Relaxed surfaces of Fe2Mo3O12 (R-3)

Miller indices refer to the conventional cell with roughly a = 9.2 Å, c = 23.3 Å. A slab's termination, or an adsorbate's site, needn't be the most stable one. Unless it was free, the lattice is the bulk crystal's, which may come from another functional.

A (01-12) slab with NH3 added as an adsorbate (Fe8H3Mo12NO48), relaxed in r2SCAN with the first 34 atoms held:
72
Lattice="9.1147 0 0 0 9.5646 0 0 0 27.951" pbc="T T F"
O 3.588 1.938 5.982
O 0.467 6.368 6.223
O 3.109 6.506 7.294
Mo 3.166 1.328 7.493
Mo 1.411 5.979 7.564
O 3.616 9.157 7.584
O 1.386 1.5 7.746
O 1.319 4.203 7.882
O 7.73 4.063 8.136
O 7.821 1.356 8.225
Fe 4.443 7.537 8.169
O 6.173 8.507 8.209
Fe 0.101 2.76 8.309
O 5.468 5.849 8.295
O 4.099 2.213 8.745
O 0.794 6.855 8.997
Mo 7.066 0.099 9.211
Mo 6.617 4.898 9.228
O 3.998 7.641 10.024
O 8.307 8.806 10.118
O 0.299 2.829 10.202
O 7.542 6.012 10.224
O 5.803 3.741 10.297
O 5.947 0.843 10.354
Fe 4.541 2.274 10.634
Fe 0.006 7.12 10.729
O 3.255 0.714 10.967
O 3.034 3.503 11.038
Mo 1.316 3.701 11.396
O 0.895 5.402 11.376
Mo 3.238 8.565 11.357
O 1.561 8.068 11.504
O 8.168 7.387 12.468
O 4.092 8.247 12.86
O 5.169 2.28 12.528
O 0.874 3.062 12.968
Mo 5.769 1.984 14.147
O 8.099 5.052 14.132
Mo 7.772 6.771 14.06
O 7.469 2.467 14.319
O 6.07 7.029 14.37
O 5.671 0.255 14.465
Fe 0.01 3.399 14.755
Fe 4.555 8.203 14.816
O 1.498 4.717 14.987
O 2.916 9.296 15.099
O 4.686 2.871 15.234
O 3.619 6.534 15.243
O 1.028 1.836 15.38
O 8.693 7.619 15.354
Mo 2.487 5.558 16.167
Mo 2.059 0.728 16.274
O 8.723 3.715 16.649
O 5.011 8.425 16.714
O 6.033 1.585 17.226
Fe 4.652 3.004 17.237
O 3.272 4.383 17.23
O 1.512 6.61 17.193
Fe 9.003 7.719 17.23
O 3.222 1.586 17.287
O 5.97 4.423 17.267
O 1.08 9.257 17.318
Mo 7.653 4.494 17.846
Mo 5.967 9.456 17.82
O 7.64 8.837 17.933
O 8.123 6.216 18.02
N 4.681 2.886 19.387
O 7.728 3.704 19.355
O 5.242 9.474 19.36
H 4.569 1.912 19.665
H 5.579 3.203 19.748
H 3.943 3.434 19.813

A (01-12) slab with NH3 added as an adsorbate (Fe8H3Mo12NO48), relaxed in r2SCAN with the first 34 atoms held:
72
Lattice="9.1147 0 0 0 9.5646 0 0 0 27.951" pbc="T T F"
O 3.588 1.938 5.982
O 0.467 6.368 6.223
O 3.109 6.506 7.294
Mo 3.166 1.328 7.493
Mo 1.411 5.979 7.564
O 3.616 9.157 7.584
O 1.386 1.5 7.746
O 1.319 4.203 7.882
O 7.73 4.063 8.136
O 7.821 1.356 8.225
Fe 4.443 7.537 8.169
O 6.173 8.507 8.209
Fe 0.101 2.76 8.309
O 5.468 5.849 8.295
O 4.099 2.213 8.745
O 0.794 6.855 8.997
Mo 7.066 0.099 9.211
Mo 6.617 4.898 9.228
O 3.998 7.641 10.024
O 8.307 8.806 10.118
O 0.299 2.829 10.202
O 7.542 6.012 10.224
O 5.803 3.741 10.297
O 5.947 0.843 10.354
Fe 4.541 2.274 10.634
Fe 0.006 7.12 10.729
O 3.255 0.714 10.967
O 3.034 3.503 11.038
Mo 1.316 3.701 11.396
O 0.895 5.402 11.376
Mo 3.238 8.565 11.357
O 1.561 8.068 11.504
O 8.168 7.387 12.468
O 4.092 8.247 12.86
O 5.096 2.238 12.553
O 0.958 3.044 12.978
O 7.636 2.341 13.96
Mo 7.769 6.733 14.042
Mo 5.933 1.913 14.06
O 8.185 5.027 14.075
O 5.86 0.204 14.446
O 6.055 6.958 14.379
Fe 0.039 3.334 14.721
Fe 4.562 8.25 14.837
O 1.604 4.492 15.129
O 3.204 0.093 15.204
O 5.17 2.9 15.342
O 3.313 6.792 15.267
O 8.772 7.596 15.256
O 0.943 1.722 15.447
Mo 2.511 5.532 16.217
Mo 2.094 0.803 16.416
O 8.344 3.625 16.467
O 5.206 8.289 16.685
O 3.656 4.533 17.098
Fe 9.086 7.622 17.124
O 1.459 8.851 17.116
Fe 4.799 2.91 17.209
O 3.274 1.786 17.363
O 1.34 6.211 17.363
O 5.933 1.392 17.615
O 7.754 6.271 17.562
Mo 7.708 4.509 17.886
O 7.916 8.906 17.882
Mo 6.122 9.206 17.917
H 8.99 1.155 18.192
O 6.017 4 18.192
N 0.813 1.544 18.251
H 0.73 2.543 18.421
H 1.236 1.144 19.082
O 8.677 4.127 19.228
O 5.503 8.829 19.441

A (01-12) slab with NH3 added as an adsorbate (Fe8H3Mo12NO48), relaxed in HSE06+D4 with the first 34 atoms held:
72
Lattice="9.1147 0 0 0 9.5646 0 0 0 27.951" pbc="T T F"
O 3.588 1.938 5.982
O 0.467 6.368 6.223
O 3.109 6.506 7.294
Mo 3.166 1.328 7.493
Mo 1.411 5.979 7.564
O 3.616 9.157 7.584
O 1.386 1.5 7.746
O 1.319 4.203 7.882
O 7.73 4.063 8.136
O 7.821 1.356 8.225
Fe 4.443 7.537 8.169
O 6.173 8.507 8.209
Fe 0.101 2.76 8.309
O 5.468 5.849 8.295
O 4.099 2.213 8.745
O 0.794 6.855 8.997
Mo 7.066 0.099 9.211
Mo 6.617 4.898 9.228
O 3.998 7.641 10.024
O 8.307 8.806 10.118
O 0.299 2.829 10.202
O 7.542 6.012 10.224
O 5.803 3.741 10.297
O 5.947 0.843 10.354
Fe 4.541 2.274 10.634
Fe 0.006 7.12 10.729
O 3.255 0.714 10.967
O 3.034 3.503 11.038
Mo 1.316 3.701 11.396
O 0.895 5.402 11.376
Mo 3.238 8.565 11.357
O 1.561 8.068 11.504
O 8.168 7.387 12.468
O 4.092 8.247 12.86
O 5.185 2.278 12.518
O 0.873 3.064 12.945
Mo 5.787 1.984 14.118
Mo 7.782 6.787 14.05
O 8.155 5.095 14.165
O 7.458 2.507 14.293
O 5.719 0.264 14.422
O 6.088 7.013 14.355
Fe 0.024 3.398 14.748
Fe 4.587 8.218 14.794
O 1.574 4.651 14.972
O 2.977 9.361 15.087
O 4.696 2.845 15.192
O 3.592 6.572 15.194
O 0.987 1.783 15.329
O 8.684 7.675 15.305
Mo 2.514 5.562 16.117
Mo 2.062 0.747 16.23
O 8.767 3.71 16.641
O 5.07 8.415 16.683
O 1.494 6.576 17.111
O 6.017 1.56 17.183
O 3.162 1.661 17.234
Fe 4.664 3.007 17.187
O 6.024 4.392 17.166
O 3.345 4.456 17.192
Fe 9.018 7.734 17.176
O 1.139 9.239 17.264
Mo 7.671 4.506 17.782
Mo 6.003 9.45 17.779
O 8.101 6.228 17.921
O 7.679 8.874 17.894
N 4.707 2.893 19.327
O 7.719 3.756 19.296
O 5.275 9.46 19.301
H 4.609 1.924 19.624
H 5.606 3.224 19.671
H 3.972 3.44 19.758
